Relaxed structures from a DFT study of CH3CCH2 adsorbed on Ni/Si-terminated NiSi(111)

They can include metastable forms and reference structures, such as a clean host or a free molecule. Learned potentials proposed many of the starting structures, and made any amorphous part.

A slab (C3H5Ni42Si48), relaxed in rev-vdW-DF2 with the first 51 atoms held:
98
Lattice="12.2077 0 0 -3.6401 9.4845 0 0 0 25" pbc="T T F"
Si 10.925 0.632 6
Si 5.643 3.794 6
Si 0.36 6.955 6
Ni 10.224 2.833 6.214
Ni 4.942 5.995 6.214
Ni -0.341 9.156 6.214
Si 5.426 0.475 6.349
Si 0.144 3.637 6.349
Si 7.069 6.798 6.349
Si 1.746 1.488 6.425
Si 8.671 4.65 6.425
Si 3.389 7.811 6.425
Ni 3.874 2.291 6.56
Ni -1.409 5.453 6.56
Ni 5.516 8.614 6.56
Si 8.455 1.331 6.774
Si 3.172 4.492 6.774
Si -2.11 7.654 6.774
Ni 6.365 2.25 7.511
Ni 1.083 5.412 7.511
Ni 8.008 8.573 7.511
Ni -0.119 1.743 7.78
Ni 6.806 4.905 7.78
Ni 1.523 8.066 7.78
Si 9.998 2.662 8.517
Si 4.716 5.824 8.517
Si -0.567 8.985 8.517
Ni 2.372 1.702 8.731
Ni 9.297 4.863 8.731
Ni 4.015 8.025 8.731
Si 6.102 0.357 8.942
Si 4.499 2.505 8.866
Si 0.82 3.518 8.942
Si -0.783 5.667 8.866
Si 7.745 6.68 8.942
Si 6.142 8.828 8.866
Ni 8.229 1.16 9.077
Ni 2.947 4.321 9.077
Ni -2.336 7.483 9.077
Si 0.603 0.2 9.291
Si 7.528 3.361 9.291
Si 2.246 6.522 9.291
Ni 10.721 1.119 10.028
Ni 5.438 4.28 10.028
Ni 0.156 7.441 10.028
Ni 4.236 0.612 10.296
Ni -1.046 3.773 10.296
Ni 5.879 6.934 10.296
Si 2.147 1.531 11.033
Si 9.072 4.692 11.033
Si 3.789 7.854 11.033
Ni 6.731 0.578 11.243
Ni 1.438 3.705 11.234
Ni 8.361 6.878 11.219
Si 8.869 1.35 11.419
Si 3.574 4.492 11.417
Si -1.721 7.638 11.426
Si 5.173 2.374 11.481
Si -0.119 5.518 11.501
Si 6.819 8.689 11.48
Ni 0.393 0.005 11.586
Ni 7.301 3.166 11.587
Ni 2.029 6.324 11.583
Si 1.373 8.55 11.711
Si -0.342 2.228 11.79
Si 6.622 5.391 11.794
Ni 4.502 6.279 12.531
Ni -0.772 9.414 12.473
Ni 9.747 3.146 12.561
Ni 3.275 2.579 12.842
Ni 4.934 8.939 12.85
Ni -1.983 5.814 12.919
Si 1.25 3.392 13.634
Si 8.205 6.618 13.642
Si 6.539 0.273 13.659
Ni 5.68 2.458 13.74
Ni 0.453 5.642 13.738
Ni 7.394 8.86 13.693
Ni 1.293 8.067 13.834
Si 7.821 3.173 13.949
Si 0.958 0.2 13.965
Si 9.472 1.227 14.049
Ni -0.558 1.895 13.981
Si 4.241 4.346 14.012
Ni 6.428 5.006 13.978
Si 2.608 6.204 13.958
Si -0.926 7.565 14.054
Si 4.105 0.816 14.22
Si 5.87 7.231 14.205
Si -1.107 4.088 14.253
C -1.646 8.831 15.373
C 3.138 0.306 15.805
H 8.958 7.625 16.248
H 2.717 1.202 16.299
H 0.167 9.295 16.53
C -2.432 8.292 16.562
H -2.877 9.114 17.148
H -1.766 7.722 17.233

A slab (C3H5Ni42Si48), relaxed in rev-vdW-DF2 with the first 51 atoms held:
98
Lattice="12.2077 0 0 -3.6401 9.4845 0 0 0 25" pbc="T T F"
Si 10.925 0.632 6
Si 5.643 3.794 6
Si 0.36 6.955 6
Ni 10.224 2.833 6.214
Ni 4.942 5.995 6.214
Ni -0.341 9.156 6.214
Si 5.426 0.475 6.349
Si 0.144 3.637 6.349
Si 7.069 6.798 6.349
Si 1.746 1.488 6.425
Si 8.671 4.65 6.425
Si 3.389 7.811 6.425
Ni 3.874 2.291 6.56
Ni -1.409 5.453 6.56
Ni 5.516 8.614 6.56
Si 8.455 1.331 6.774
Si 3.172 4.492 6.774
Si -2.11 7.654 6.774
Ni 6.365 2.25 7.511
Ni 1.083 5.412 7.511
Ni 8.008 8.573 7.511
Ni -0.119 1.743 7.78
Ni 6.806 4.905 7.78
Ni 1.523 8.066 7.78
Si 9.998 2.662 8.517
Si 4.716 5.824 8.517
Si -0.567 8.985 8.517
Ni 2.372 1.702 8.731
Ni 9.297 4.863 8.731
Ni 4.015 8.025 8.731
Si 6.102 0.357 8.942
Si 4.499 2.505 8.866
Si 0.82 3.518 8.942
Si -0.783 5.667 8.866
Si 7.745 6.68 8.942
Si 6.142 8.828 8.866
Ni 8.229 1.16 9.077
Ni 2.947 4.321 9.077
Ni -2.336 7.483 9.077
Si 0.603 0.2 9.291
Si 7.528 3.361 9.291
Si 2.246 6.522 9.291
Ni 10.721 1.119 10.028
Ni 5.438 4.28 10.028
Ni 0.156 7.441 10.028
Ni 4.236 0.612 10.296
Ni -1.046 3.773 10.296
Ni 5.879 6.934 10.296
Si 2.147 1.531 11.033
Si 9.072 4.692 11.033
Si 3.789 7.854 11.033
Ni 6.71 0.561 11.228
Ni 1.443 3.741 11.233
Ni 8.366 6.871 11.229
Si 8.832 1.303 11.405
Si 3.583 4.501 11.421
Si -1.702 7.658 11.423
Si 5.196 2.372 11.52
Si -0.119 5.529 11.515
Si 6.817 8.684 11.466
Ni 0.398 0.001 11.577
Ni 7.337 3.18 11.591
Ni 2.009 6.322 11.588
Si -0.255 2.228 11.716
Si 6.561 5.39 11.78
Si 1.339 8.55 11.797
Ni 9.791 3.052 12.458
Ni 4.437 6.302 12.571
Ni -0.772 9.453 12.551
Ni 3.3 2.615 12.862
Ni -2.036 5.723 12.852
Ni 4.949 8.943 12.876
Si 6.595 0.278 13.649
Si 8.154 6.566 13.6
Ni 5.884 2.571 13.727
Si 1.24 3.443 13.651
Ni 7.401 8.797 13.689
Ni 0.323 5.586 13.812
Ni -0.374 1.781 13.851
Si 9.638 1.161 14.037
Si 8.117 3.79 13.958
Ni 6.314 5.112 13.971
Si 2.481 6.307 13.957
Si -1.06 7.523 14.008
Ni 1.136 8.181 13.983
Si -2.675 9.416 13.96
Si 4.18 4.378 14.059
Si 4.295 0.957 14.183
Si -1.337 3.935 14.3
Si 5.802 7.287 14.254
C 9.334 3.523 15.485
C 9.202 2.009 15.722
H 8.185 1.759 16.074
H 9.922 1.636 16.473
H 9.18 5.463 16.473
C 9.113 4.389 16.712
H 8.119 4.203 17.153
H 9.869 4.167 17.486
